Relaxed point defects in NaZr2N3 (C2/m)

Each is one defect in a periodic cell, named by the atoms that it adds and removes. Nearby atoms may have rearranged, and its site needn't be the most stable one. Unless it was free, the lattice is the bulk crystal's, which may come from another functional.

One interstitial He atom (HeN24Na8Zr16), relaxed in r2SCAN with the lattice free:
49
Lattice="6.6572 -4.9125 5.4093 -11.3757 9.8592 -0.0197 6.6378 -14.7941 5.3812" pbc="T T T"
N -2 1.491 1.434
N -4.803 3.481 1.475
N -7.438 4.969 1.473
Zr 1.999 -4.924 2.662
Zr -0.917 -3.291 2.732
Zr -0.855 0.017 2.675
Zr 1.928 -1.621 2.776
Zr -3.75 1.654 2.753
Zr -6.568 3.35 2.812
N 0.024 -1.587 3.689
N 2.886 -6.493 3.815
N -2.812 -3.352 3.804
N 2.883 -3.349 3.832
N -5.647 1.572 3.823
N -0.162 -4.932 3.922
N -3.004 0.009 3.921
N -5.834 4.949 3.945
Na 3.808 -11.489 5.393
Na 3.819 -8.201 5.395
Na 6.677 -6.55 5.424
Na 0.978 -6.547 5.382
Na 1.034 -3.365 5.369
Na -4.729 -3.282 5.369
Na -1.98 -1.619 5.36
Na -1.863 1.653 5.393
Zr 6.667 -9.837 5.542
Zr -1.861 -4.948 5.536
Zr 1.024 -9.786 5.553
Zr 3.84 -4.9 5.561
He -0.152 -1.921 5.767
N 7.733 -14.777 6.84
N 7.5 -11.334 6.849
N 4.893 -9.854 6.85
N 1.812 -8.35 6.82
N 7.508 -8.374 6.826
N -1.023 -6.432 6.837
N 4.646 -6.394 6.833
N -1.067 -3.515 6.85
N 2.054 -4.903 6.858
Zr 8.589 -13.141 8.15
Zr 2.957 -9.85 8.087
Zr 0.027 -8.177 8.14
Zr 0.093 -4.9 8.078
Zr 5.754 -11.469 8.166
Zr 2.898 -6.535 8.156
N 6.688 -13.222 9.225
N 3.846 -11.418 9.214
N 0.997 -6.483 9.209
N 9.32 -14.777 9.349
